Relaxed structures from a DFT study of the etch step *AlCl + *OH + HF(g) + HF(g) → *AlCl-F + HF(g) + H2O(g) (HF turning OH into H2O, with a second HF as the proton's relay) on chlorinated α-Al2O3(0001), with 5.1 terminal Cl and 5.1 bridging OH per nm²

They can include metastable forms, forms that only their symmetry keeps from distorting, and reference structures, such as a clean host or a free molecule. Many lattices were held, and may come from another functional. Learned potentials proposed many of the starting structures, and made any amorphous part.

A slab (56 Al, 14 Cl, 2 F, 16 H and 84 O atoms), relaxed in r2SCAN+rVV10 with the first 49 atoms held:
172
Lattice="12.5758 0 0 -6.2879 10.891 0 0 0 27.5" pbc="T T F"
Cl 7.958 1.451 6
Cl 3.473 2.996 6
Cl -1.035 4.543 6
Cl 7.07 6.114 6
Cl 2.557 7.667 6
Cl -1.926 9.218 6
Cl 6.163 10.778 6
H 1.761 1.189 7.833
H 9.84 2.75 7.829
H 5.354 4.301 7.833
H 0.86 5.86 7.831
H -3.632 7.416 7.831
H 4.453 8.972 7.831
H -0.038 10.528 7.832
Al 7.937 1.525 8.087
Al 3.446 3.079 8.087
Al -1.046 4.635 8.087
Al 7.04 6.192 8.087
Al 2.547 7.748 8.087
Al -1.944 9.303 8.087
Al 6.141 10.86 8.087
O 1.212 1.088 8.631
O 9.296 2.645 8.631
O 4.805 4.2 8.631
O 0.312 5.756 8.629
O -4.177 7.312 8.631
O 3.905 8.868 8.629
O -0.585 10.424 8.63
O 10.987 0.624 8.8
O 3.785 1.535 8.829
O 6.496 2.179 8.801
O -0.706 3.09 8.828
O 2.005 3.735 8.8
O 7.377 4.646 8.828
O -2.487 5.291 8.801
O 2.886 6.202 8.827
O 5.598 6.847 8.8
O -1.605 7.758 8.828
O 1.106 8.403 8.801
O 6.479 9.314 8.828
O -3.385 9.959 8.801
O 1.988 10.87 8.827
Al 5.338 1.126 9.641
Al 0.847 2.682 9.64
Al 8.931 4.238 9.641
Al 4.44 5.794 9.639
Al -0.051 7.349 9.64
Al -4.543 8.906 9.64
Al 3.542 10.462 9.64
Al 2.731 0.516 9.983
Al 10.823 2.077 9.987
Al 6.328 3.633 9.978
Al 1.83 5.191 9.978
Al -2.654 6.741 9.988
Al 5.432 8.301 9.985
Al 0.937 9.854 9.984
O 4.309 0.078 10.874
O 6.747 0.552 10.913
O 9.613 0.967 10.929
O -0.184 1.632 10.879
O 2.248 2.099 10.903
O 5.121 2.522 10.926
O 7.901 3.188 10.879
O 10.337 3.654 10.917
O 0.627 4.075 10.915
O 3.405 4.752 10.864
O 5.846 5.215 10.907
O 8.711 5.626 10.926
O -1.079 6.304 10.873
O 1.356 6.777 10.904
O 4.221 7.192 10.92
O 7.003 7.853 10.885
O -3.14 8.319 10.908
O -0.272 8.746 10.919
O 2.513 9.421 10.879
O 4.95 9.884 10.913
O -4.763 10.296 10.919
Al 12.569 0.001 11.742
Al 8.076 1.562 11.72
Al 3.561 3.118 11.715
Al -0.906 4.675 11.739
Al 7.175 6.224 11.743
Al 2.674 7.791 11.736
Al -1.814 9.329 11.735
Al 5.394 1.017 12.231
Al 0.905 2.582 12.242
Al 4.498 5.728 12.215
Al 0.014 7.261 12.243
Al 3.623 10.366 12.25
Al 9.02 4.147 12.26
Al -4.469 8.789 12.251
O 3.862 1.634 13.038
O 7.449 4.71 13.041
O 2.971 6.304 13.037
O 8.358 0.066 13.061
O 11.22 0.498 13.084
O 1.085 0.949 13.098
O 6.745 2.052 13.072
O 9.159 2.521 13.143
O -0.618 3.186 13.056
O 2.236 3.6 13.054
O 4.633 4.089 13.058
O -2.233 5.161 13.06
O 0.202 5.624 13.076
O 5.841 6.685 13.078
O 8.286 7.15 13.119
O -1.527 7.85 13.052
O 1.346 8.279 13.065
O 3.791 8.73 13.101
O 6.564 9.395 13.054
O -3.151 9.816 13.052
O -0.707 10.297 13.09
Al 6.167 3.631 13.835
Al 2.659 0.5 13.999
Al 10.756 2.104 14.046
Al 1.765 5.193 13.974
Al 5.373 8.277 14.005
Al 0.851 9.852 14.013
Al -2.706 6.702 14.067
Al 8.161 1.434 14.309
Al 3.619 3.016 14.317
Al -0.82 4.61 14.335
Al 2.765 7.696 14.329
Al -1.758 9.237 14.32
Al 6.337 10.797 14.338
Al 7.307 6.091 14.354
O 5.219 2.634 15.087
O 0.739 4.173 15.139
O 1.608 6.635 15.148
O 4.318 7.246 15.144
O -0.203 8.858 15.134
O -4.687 10.375 15.143
O 6.979 0.469 15.2
O 9.674 1.071 15.182
O 2.483 1.964 15.169
O -1.944 3.558 15.187
O 6.125 5.001 15.175
O 8.818 5.608 15.164
O -2.909 8.193 15.191
O 5.179 9.736 15.169
O 3.3 4.606 15.343
O -1.164 6.215 15.326
O -2.124 10.849 15.269
O -0.314 1.495 15.37
O 6.884 7.685 15.357
O 2.386 9.278 15.373
Al 5.501 1.099 15.88
Al 1.046 2.627 15.893
O 7.801 3.246 15.927
H 7.043 3.929 15.911
Al 4.662 5.707 15.878
Al 0.183 7.322 15.874
Al -4.35 8.841 15.915
Al 3.75 10.4 15.91
H 2.722 4.51 16.124
H -2.615 10.762 16.111
H 11.73 1.399 16.184
H -1.685 6.096 16.213
H 6.354 7.585 16.171
H 1.886 9.095 16.2
Al 9.437 4.243 16.284
H 7.66 2.608 16.741
F 9.736 2.987 17.523
Cl -2.549 5.742 17.797
Cl 4.959 1.046 17.901
F 7.827 1.78 17.87
H 8.764 2.172 17.915
Cl 0.564 7.692 17.901
Cl 1.072 2.73 17.973
Cl 4.796 5.762 17.957
Cl -4.506 8.958 17.989
Cl 3.875 10.429 17.99

A slab (56 Al, 14 Cl, 2 F, 16 H and 84 O atoms), relaxed in r2SCAN+rVV10 with the first 49 atoms held:
172
Lattice="12.5758 0 0 -6.2879 10.891 0 0 0 27.5" pbc="T T F"
Cl 7.958 1.451 6
Cl 3.473 2.996 6
Cl -1.035 4.543 6
Cl 7.07 6.114 6
Cl 2.557 7.667 6
Cl -1.926 9.218 6
Cl 6.163 10.778 6
H 1.761 1.189 7.833
H 9.84 2.75 7.829
H 5.354 4.301 7.833
H 0.86 5.86 7.831
H -3.632 7.416 7.831
H 4.453 8.972 7.831
H -0.038 10.528 7.832
Al 7.937 1.525 8.087
Al 3.446 3.079 8.087
Al -1.046 4.635 8.087
Al 7.04 6.192 8.087
Al 2.547 7.748 8.087
Al -1.944 9.303 8.087
Al 6.141 10.86 8.087
O 1.212 1.088 8.631
O 9.296 2.645 8.631
O 4.805 4.2 8.631
O 0.312 5.756 8.629
O -4.177 7.312 8.631
O 3.905 8.868 8.629
O -0.585 10.424 8.63
O 10.987 0.624 8.8
O 3.785 1.535 8.829
O 6.496 2.179 8.801
O -0.706 3.09 8.828
O 2.005 3.735 8.8
O 7.377 4.646 8.828
O -2.487 5.291 8.801
O 2.886 6.202 8.827
O 5.598 6.847 8.8
O -1.605 7.758 8.828
O 1.106 8.403 8.801
O 6.479 9.314 8.828
O -3.385 9.959 8.801
O 1.988 10.87 8.827
Al 5.338 1.126 9.641
Al 0.847 2.682 9.64
Al 8.931 4.238 9.641
Al 4.44 5.794 9.639
Al -0.051 7.349 9.64
Al -4.543 8.906 9.64
Al 3.542 10.462 9.64
Al 2.733 0.52 9.985
Al 10.82 2.076 9.984
Al 6.327 3.632 9.985
Al 1.837 5.186 9.983
Al -2.657 6.744 9.982
Al 5.428 8.301 9.984
Al 0.936 9.856 9.983
O 4.31 0.08 10.875
O 6.748 0.549 10.913
O 9.611 0.963 10.925
O -0.184 1.634 10.88
O 2.254 2.102 10.911
O 5.123 2.52 10.923
O 7.901 3.191 10.88
O 10.335 3.659 10.907
O 0.629 4.075 10.918
O 3.413 4.745 10.879
O 5.847 5.214 10.91
O 8.709 5.631 10.921
O -1.083 6.303 10.875
O 1.355 6.769 10.904
O 4.219 7.188 10.92
O 6.999 7.861 10.878
O -3.14 8.324 10.905
O -0.273 8.743 10.919
O 2.512 9.417 10.877
O 4.949 9.885 10.914
O -4.765 10.298 10.923
Al 12.564 0.006 11.747
Al 8.073 1.561 11.739
Al 3.582 3.112 11.739
Al -0.912 4.67 11.727
Al 7.17 6.229 11.731
Al 2.678 7.783 11.727
Al -1.815 9.339 11.728
Al 5.412 1.033 12.242
Al 0.918 2.588 12.241
Al 8.996 4.142 12.239
Al 4.508 5.692 12.241
Al 0.015 7.253 12.235
Al -4.483 8.813 12.238
Al 3.61 10.366 12.239
O 3.874 1.63 13.045
O -0.628 3.183 13.04
O -1.526 7.848 13.048
O 8.358 0.073 13.06
O 11.221 0.489 13.083
O 1.081 0.954 13.1
O 6.737 2.046 13.083
O 9.174 2.508 13.098
O 2.245 3.603 13.065
O 4.684 4.065 13.11
O 7.458 4.73 13.062
O -2.255 5.159 13.062
O 0.187 5.624 13.088
O 2.967 6.288 13.051
O 5.83 6.713 13.063
O 8.266 7.18 13.089
O 1.341 8.265 13.053
O 3.783 8.737 13.097
O 6.556 9.411 13.068
O -3.152 9.821 13.051
O -0.706 10.289 13.093
Al 2.663 0.509 13.989
Al 10.749 2.072 13.992
Al 6.252 3.624 14.03
Al 1.758 5.178 14.002
Al -2.738 6.743 13.991
Al 5.351 8.298 14.004
Al 0.861 9.848 13.998
Al 8.142 1.469 14.333
Al 3.656 3.019 14.335
Al -0.843 4.581 14.312
Al 7.223 6.139 14.316
Al 2.742 7.681 14.313
Al -1.746 9.242 14.318
Al -6.236 10.82 14.36
O 2.494 1.958 15.149
O 0.696 4.165 15.129
O 8.771 5.738 15.135
O 4.289 7.28 15.145
O -0.197 8.832 15.146
O 6.984 0.424 15.203
O 9.694 1.052 15.166
O 5.203 2.603 15.174
O -1.998 3.522 15.156
O 6.08 5.087 15.183
O 1.585 6.639 15.17
O -2.905 8.195 15.17
O 5.184 9.756 15.213
O -4.682 10.387 15.155
O -1.22 6.162 15.342
O 6.86 7.727 15.336
O 2.36 9.278 15.293
O -2.127 10.834 15.283
O -0.289 1.526 15.39
O 7.81 3.059 15.384
O 3.282 4.598 15.377
Al 9.15 4.21 15.849
Al 5.511 1.045 15.899
Al 1.084 2.644 15.889
Al 4.631 5.737 15.892
Al 0.137 7.283 15.881
Al -4.35 8.839 15.885
Al 3.713 10.384 15.869
H 6.336 7.601 16.149
H 1.842 9.16 16.112
H -2.635 10.733 16.111
H -0.884 1.536 16.179
H 7.434 2.765 16.239
H 2.776 4.423 16.201
H -1.729 6.016 16.166
F 11.094 2.001 17.712
F 8.079 1.913 17.768
H 8.501 1.072 17.899
H 10.672 2.843 17.86
Cl 1.51 3.024 17.912
Cl 9.576 4.589 17.905
Cl 5.15 0.865 17.955
Cl 4.703 5.897 17.975
Cl 0.11 7.353 17.969
Cl -4.421 8.864 17.973
Cl 3.331 10.217 17.959

A slab (56 Al, 14 Cl, 2 F, 16 H and 84 O atoms), relaxed in r2SCAN+rVV10 with the first 49 atoms held:
172
Lattice="12.5758 0 0 -6.2879 10.891 0 0 0 27.5" pbc="T T F"
Cl 7.958 1.451 6
Cl 3.473 2.996 6
Cl -1.035 4.543 6
Cl 7.07 6.114 6
Cl 2.557 7.667 6
Cl -1.926 9.218 6
Cl 6.163 10.778 6
H 1.761 1.189 7.833
H 9.84 2.75 7.829
H 5.354 4.301 7.833
H 0.86 5.86 7.831
H -3.632 7.416 7.831
H 4.453 8.972 7.831
H -0.038 10.528 7.832
Al 7.937 1.525 8.087
Al 3.446 3.079 8.087
Al -1.046 4.635 8.087
Al 7.04 6.192 8.087
Al 2.547 7.748 8.087
Al -1.944 9.303 8.087
Al 6.141 10.86 8.087
O 1.212 1.088 8.631
O 9.296 2.645 8.631
O 4.805 4.2 8.631
O 0.312 5.756 8.629
O -4.177 7.312 8.631
O 3.905 8.868 8.629
O -0.585 10.424 8.63
O 10.987 0.624 8.8
O 3.785 1.535 8.829
O 6.496 2.179 8.801
O -0.706 3.09 8.828
O 2.005 3.735 8.8
O 7.377 4.646 8.828
O -2.487 5.291 8.801
O 2.886 6.202 8.827
O 5.598 6.847 8.8
O -1.605 7.758 8.828
O 1.106 8.403 8.801
O 6.479 9.314 8.828
O -3.385 9.959 8.801
O 1.988 10.87 8.827
Al 5.338 1.126 9.641
Al 0.847 2.682 9.64
Al 8.931 4.238 9.641
Al 4.44 5.794 9.639
Al -0.051 7.349 9.64
Al -4.543 8.906 9.64
Al 3.542 10.462 9.64
Al 2.733 0.52 9.983
Al 10.819 2.076 9.985
Al 6.329 3.632 9.986
Al 1.836 5.187 9.983
Al -2.657 6.743 9.982
Al 5.428 8.301 9.983
Al 0.937 9.857 9.984
O 4.31 0.079 10.874
O 6.749 0.549 10.917
O 9.611 0.963 10.928
O -0.184 1.633 10.878
O 2.254 2.101 10.909
O 5.123 2.52 10.923
O 7.9 3.189 10.883
O 10.335 3.658 10.908
O 0.628 4.076 10.918
O 3.412 4.745 10.878
O 5.845 5.215 10.908
O 8.71 5.631 10.92
O -1.082 6.303 10.874
O 1.355 6.77 10.905
O 4.218 7.189 10.919
O 6.999 7.861 10.877
O -3.139 8.325 10.904
O -0.272 8.744 10.92
O 2.511 9.418 10.879
O 4.948 9.885 10.914
O -4.765 10.298 10.922
Al 12.562 0.005 11.743
Al 8.075 1.562 11.75
Al 3.581 3.112 11.734
Al -0.913 4.67 11.73
Al 7.171 6.228 11.731
Al 2.679 7.784 11.727
Al -1.815 9.338 11.726
Al 5.414 1.032 12.238
Al 0.915 2.589 12.238
Al 8.998 4.141 12.244
Al 4.509 5.693 12.24
Al 0.014 7.251 12.235
Al -4.482 8.81 12.236
Al 3.608 10.37 12.242
O 3.876 1.627 13.044
O -0.627 3.182 13.039
O 7.452 4.737 13.048
O 2.968 6.288 13.05
O -1.527 7.845 13.049
O 8.359 0.075 13.072
O 11.22 0.49 13.085
O 1.083 0.953 13.092
O 6.733 2.045 13.089
O 9.17 2.506 13.106
O 2.246 3.6 13.06
O 4.685 4.063 13.106
O -2.251 5.16 13.06
O 0.186 5.623 13.089
O 5.829 6.714 13.062
O 8.265 7.183 13.089
O 1.341 8.266 13.055
O 3.78 8.739 13.1
O 6.557 9.412 13.063
O -3.15 9.82 13.051
O -0.708 10.292 13.099
Al 2.659 0.51 13.973
Al 10.75 2.072 14.005
Al 6.259 3.63 14.017
Al 1.757 5.177 13.998
Al -2.741 6.735 13.997
Al 5.353 8.297 13.997
Al 0.862 9.847 13.996
Al 3.655 3.021 14.327
Al -0.846 4.579 14.318
Al 7.226 6.135 14.318
Al 2.742 7.678 14.314
Al -1.747 9.234 14.315
Al 8.139 1.485 14.359
Al -6.233 10.819 14.352
O 2.5 1.951 15.145
O 0.7 4.162 15.123
O 8.772 5.727 15.119
O 4.292 7.281 15.143
O -0.199 8.829 15.14
O -4.676 10.384 15.147
O 6.987 0.416 15.21
O 9.691 1.048 15.183
O 5.201 2.603 15.177
O -2.001 3.518 15.151
O 6.07 5.088 15.178
O 1.586 6.634 15.166
O -2.903 8.191 15.171
O 5.189 9.753 15.204
O 6.861 7.726 15.339
O 2.358 9.268 15.315
O -2.126 10.826 15.304
O -0.281 1.52 15.377
O 7.802 3.083 15.384
O 3.28 4.594 15.368
O -1.214 6.152 15.369
Al 5.509 1.036 15.862
Al 1.086 2.641 15.879
Al 9.166 4.214 15.887
Al 4.623 5.736 15.891
Al 0.14 7.281 15.882
Al -4.349 8.834 15.88
Al 3.714 10.371 15.862
H 6.32 7.61 16.142
H 1.829 9.136 16.125
H -2.692 10.733 16.092
H -0.839 1.478 16.197
H 7.251 3.031 16.209
H 2.772 4.424 16.191
H -1.717 5.974 16.196
F 11.225 1.753 17.732
F 6.776 3.287 17.757
Cl 1.53 3.02 17.899
Cl 9.593 4.668 17.895
Cl 5.241 0.865 17.978
Cl 4.604 5.9 17.976
Cl 0.222 7.447 17.965
Cl -4.39 8.918 17.969
Cl 3.466 10.185 17.98
H 10.711 1.029 18.08
H 6.198 2.599 18.081

A slab (56 Al, 14 Cl, 2 F, 16 H and 84 O atoms), relaxed in r2SCAN+rVV10 with the first 49 atoms held:
172
Lattice="12.5758 0 0 -6.2879 10.891 0 0 0 27.5" pbc="T T F"
Cl 7.958 1.451 6
Cl 3.473 2.996 6
Cl -1.035 4.543 6
Cl 7.07 6.114 6
Cl 2.557 7.667 6
Cl -1.926 9.218 6
Cl 6.163 10.778 6
H 1.761 1.189 7.833
H 9.84 2.75 7.829
H 5.354 4.301 7.833
H 0.86 5.86 7.831
H -3.632 7.416 7.831
H 4.453 8.972 7.831
H -0.038 10.528 7.832
Al 7.937 1.525 8.087
Al 3.446 3.079 8.087
Al -1.046 4.635 8.087
Al 7.04 6.192 8.087
Al 2.547 7.748 8.087
Al -1.944 9.303 8.087
Al 6.141 10.86 8.087
O 1.212 1.088 8.631
O 9.296 2.645 8.631
O 4.805 4.2 8.631
O 0.312 5.756 8.629
O -4.177 7.312 8.631
O 3.905 8.868 8.629
O -0.585 10.424 8.63
O 10.987 0.624 8.8
O 3.785 1.535 8.829
O 6.496 2.179 8.801
O -0.706 3.09 8.828
O 2.005 3.735 8.8
O 7.377 4.646 8.828
O -2.487 5.291 8.801
O 2.886 6.202 8.827
O 5.598 6.847 8.8
O -1.605 7.758 8.828
O 1.106 8.403 8.801
O 6.479 9.314 8.828
O -3.385 9.959 8.801
O 1.988 10.87 8.827
Al 5.338 1.126 9.641
Al 0.847 2.682 9.64
Al 8.931 4.238 9.641
Al 4.44 5.794 9.639
Al -0.051 7.349 9.64
Al -4.543 8.906 9.64
Al 3.542 10.462 9.64
Al 2.734 0.52 9.984
Al 10.819 2.076 9.985
Al 6.329 3.631 9.986
Al 1.836 5.187 9.982
Al -2.657 6.744 9.982
Al 5.428 8.301 9.983
Al 0.937 9.856 9.984
O 4.31 0.08 10.877
O 6.748 0.549 10.915
O 9.611 0.964 10.926
O -0.184 1.634 10.878
O 2.254 2.101 10.91
O 5.122 2.52 10.924
O 7.901 3.189 10.883
O 10.335 3.657 10.909
O 0.627 4.075 10.92
O 3.411 4.745 10.877
O 5.845 5.215 10.908
O 8.71 5.631 10.919
O -1.082 6.303 10.875
O 1.354 6.768 10.903
O 4.218 7.187 10.919
O 6.999 7.861 10.875
O -3.138 8.327 10.906
O -0.273 8.745 10.919
O 2.511 9.417 10.876
O 4.949 9.885 10.912
O -4.764 10.299 10.923
Al 12.562 0.005 11.743
Al 8.074 1.559 11.746
Al 3.579 3.113 11.734
Al -0.914 4.67 11.732
Al 7.173 6.23 11.729
Al 2.678 7.784 11.726
Al -1.812 9.338 11.731
Al 5.413 1.031 12.241
Al 0.913 2.589 12.239
Al 8.999 4.14 12.243
Al 4.507 5.696 12.238
Al 0.014 7.25 12.235
Al -4.48 8.814 12.237
Al 3.61 10.367 12.241
O -0.628 3.181 13.046
O 7.452 4.735 13.046
O 2.967 6.286 13.05
O -1.525 7.849 13.048
O 1.34 8.262 13.049
O 8.36 0.075 13.061
O 11.22 0.489 13.082
O 1.08 0.956 13.096
O 3.875 1.626 13.052
O 6.735 2.046 13.086
O 9.172 2.506 13.111
O 2.244 3.599 13.062
O 4.681 4.064 13.103
O -2.251 5.158 13.059
O 0.186 5.621 13.091
O 5.829 6.714 13.063
O 8.264 7.184 13.085
O 3.782 8.733 13.091
O 6.558 9.412 13.061
O -3.148 9.826 13.059
O -0.707 10.293 13.104
Al 2.654 0.514 13.98
Al 10.75 2.067 14.01
Al 6.254 3.631 14.003
Al 1.755 5.176 13.999
Al -2.738 6.739 13.99
Al 5.35 8.299 13.996
Al 0.869 9.841 13.999
Al 8.151 1.469 14.349
Al 3.65 3.021 14.328
Al -0.847 4.578 14.322
Al 7.225 6.139 14.314
Al 2.743 7.677 14.311
Al -1.743 9.24 14.323
Al -6.238 10.816 14.352
O 0.699 4.16 15.132
O 8.772 5.73 15.108
O 4.293 7.278 15.146
O -0.197 8.828 15.146
O -4.678 10.388 15.146
O 6.989 0.418 15.197
O 9.695 1.033 15.185
O 2.496 1.956 15.154
O 5.204 2.61 15.172
O -2.006 3.52 15.161
O 6.077 5.084 15.175
O 1.586 6.635 15.168
O -2.905 8.193 15.167
O 5.19 9.749 15.197
O 6.866 7.726 15.347
O 2.355 9.273 15.275
O -2.115 10.829 15.347
O -0.298 1.516 15.381
O 7.808 3.079 15.388
O 3.276 4.598 15.359
O -1.218 6.156 15.356
Al 5.525 1.049 15.866
Al 1.071 2.632 15.888
Al 9.165 4.228 15.888
Al 4.627 5.731 15.884
Al 0.139 7.28 15.886
Al -4.346 8.839 15.881
Al 3.721 10.355 15.89
H 6.317 7.615 16.145
H 1.87 9.136 16.112
H -2.685 10.722 16.13
H 11.689 1.481 16.177
H 7.274 2.935 16.188
H 2.761 4.445 16.179
H -1.725 6 16.184
F 11.02 1.798 17.695
H 10.11 1.712 17.922
F 8.318 1.935 17.928
Cl 1.421 2.926 17.932
Cl 9.517 4.739 17.897
Cl 3.407 9.975 17.945
Cl 5.496 1.021 17.993
Cl 4.636 5.805 17.972
Cl 0.15 7.375 17.972
Cl -4.335 8.956 17.967
H 7.572 1.401 18.168

A slab (56 Al, 14 Cl, 2 F, 16 H and 84 O atoms), relaxed in r2SCAN+rVV10 with the first 49 atoms held:
172
Lattice="12.5758 0 0 -6.2879 10.891 0 0 0 27.5" pbc="T T F"
Cl 7.958 1.451 6
Cl 3.473 2.996 6
Cl -1.035 4.543 6
Cl 7.07 6.114 6
Cl 2.557 7.667 6
Cl -1.926 9.218 6
Cl 6.163 10.778 6
H 1.761 1.189 7.833
H 9.84 2.75 7.829
H 5.354 4.301 7.833
H 0.86 5.86 7.831
H -3.632 7.416 7.831
H 4.453 8.972 7.831
H -0.038 10.528 7.832
Al 7.937 1.525 8.087
Al 3.446 3.079 8.087
Al -1.046 4.635 8.087
Al 7.04 6.192 8.087
Al 2.547 7.748 8.087
Al -1.944 9.303 8.087
Al 6.141 10.86 8.087
O 1.212 1.088 8.631
O 9.296 2.645 8.631
O 4.805 4.2 8.631
O 0.312 5.756 8.629
O -4.177 7.312 8.631
O 3.905 8.868 8.629
O -0.585 10.424 8.63
O 10.987 0.624 8.8
O 3.785 1.535 8.829
O 6.496 2.179 8.801
O -0.706 3.09 8.828
O 2.005 3.735 8.8
O 7.377 4.646 8.828
O -2.487 5.291 8.801
O 2.886 6.202 8.827
O 5.598 6.847 8.8
O -1.605 7.758 8.828
O 1.106 8.403 8.801
O 6.479 9.314 8.828
O -3.385 9.959 8.801
O 1.988 10.87 8.827
Al 5.338 1.126 9.641
Al 0.847 2.682 9.64
Al 8.931 4.238 9.641
Al 4.44 5.794 9.639
Al -0.051 7.349 9.64
Al -4.543 8.906 9.64
Al 3.542 10.462 9.64
Al 2.734 0.52 9.984
Al 10.82 2.076 9.985
Al 6.329 3.631 9.986
Al 1.836 5.187 9.982
Al -2.657 6.744 9.982
Al 5.428 8.301 9.983
Al 0.936 9.856 9.983
O 4.311 0.079 10.876
O 6.749 0.548 10.915
O 9.612 0.964 10.927
O -0.185 1.633 10.88
O 2.253 2.101 10.908
O 5.123 2.52 10.923
O 7.903 3.188 10.883
O 10.335 3.657 10.91
O 0.627 4.075 10.919
O 3.411 4.745 10.875
O 5.846 5.215 10.907
O 8.71 5.631 10.919
O -1.083 6.303 10.875
O 1.354 6.768 10.902
O 4.218 7.188 10.918
O 6.999 7.862 10.876
O -3.138 8.326 10.906
O -0.273 8.744 10.919
O 2.512 9.418 10.876
O 4.95 9.885 10.914
O -4.764 10.298 10.924
Al 12.564 0.005 11.746
Al 8.075 1.558 11.747
Al 3.579 3.113 11.733
Al -0.913 4.67 11.731
Al 7.172 6.229 11.727
Al 2.677 7.784 11.724
Al -1.812 9.338 11.731
Al 5.413 1.031 12.24
Al 0.914 2.588 12.241
Al 8.999 4.139 12.244
Al 4.506 5.696 12.236
Al 0.014 7.251 12.235
Al -4.48 8.813 12.238
Al 3.612 10.367 12.241
O 3.874 1.627 13.044
O -0.63 3.18 13.045
O 7.454 4.733 13.048
O 2.967 6.286 13.048
O -1.526 7.849 13.049
O 1.341 8.263 13.048
O 8.364 0.075 13.064
O 11.22 0.488 13.089
O 1.082 0.953 13.095
O 6.739 2.046 13.082
O 9.172 2.507 13.118
O 2.244 3.601 13.061
O 4.68 4.066 13.097
O -2.253 5.158 13.061
O 0.184 5.623 13.089
O 5.83 6.712 13.061
O 8.266 7.182 13.085
O 3.785 8.734 13.094
O 6.559 9.411 13.065
O -3.148 9.824 13.059
O -0.707 10.291 13.099
Al 2.66 0.512 13.982
Al 10.754 2.068 14.013
Al 6.249 3.63 13.997
Al 1.754 5.175 14
Al -2.737 6.741 13.992
Al 5.354 8.295 13.999
Al 0.865 9.844 13.994
Al 3.655 3.02 14.326
Al -0.85 4.579 14.32
Al 7.226 6.137 14.313
Al 2.743 7.675 14.308
Al -1.743 9.242 14.326
Al 8.146 1.47 14.354
Al -6.232 10.818 14.356
O 2.497 1.955 15.145
O 0.694 4.163 15.126
O 8.772 5.73 15.113
O 4.292 7.278 15.143
O -0.194 8.826 15.144
O 6.988 0.413 15.194
O 9.695 1.038 15.196
O 5.209 2.608 15.154
O -2.007 3.521 15.166
O 6.078 5.082 15.174
O 1.587 6.635 15.167
O -2.903 8.193 15.17
O 5.195 9.75 15.209
O -4.675 10.387 15.152
O 6.864 7.723 15.338
O 2.357 9.271 15.278
O -2.11 10.833 15.333
O -0.285 1.522 15.378
O 7.806 3.066 15.416
O 3.28 4.593 15.366
O -1.22 6.158 15.354
Al 5.53 1.056 15.885
Al 1.085 2.643 15.884
Al 9.156 4.224 15.887
Al 4.627 5.731 15.885
Al 0.14 7.278 15.884
Al -4.348 8.836 15.883
Al 3.72 10.355 15.871
H 6.332 7.6 16.146
H 1.846 9.139 16.099
H -2.665 10.733 16.128
H -0.861 1.494 16.186
H 7.24 2.94 16.197
H 2.779 4.417 16.194
H -1.73 6.007 16.18
F 11.19 1.807 17.7
H 10.28 2.004 17.903
Cl 1.537 3.024 17.899
Cl 9.493 4.696 17.909
Cl 5.456 1.08 17.976
Cl 4.662 5.864 17.97
Cl 0.15 7.377 17.97
Cl -4.391 8.893 17.971
Cl 3.373 9.984 17.954
F 8.672 1.82 18.106
H 8.677 0.871 18.191
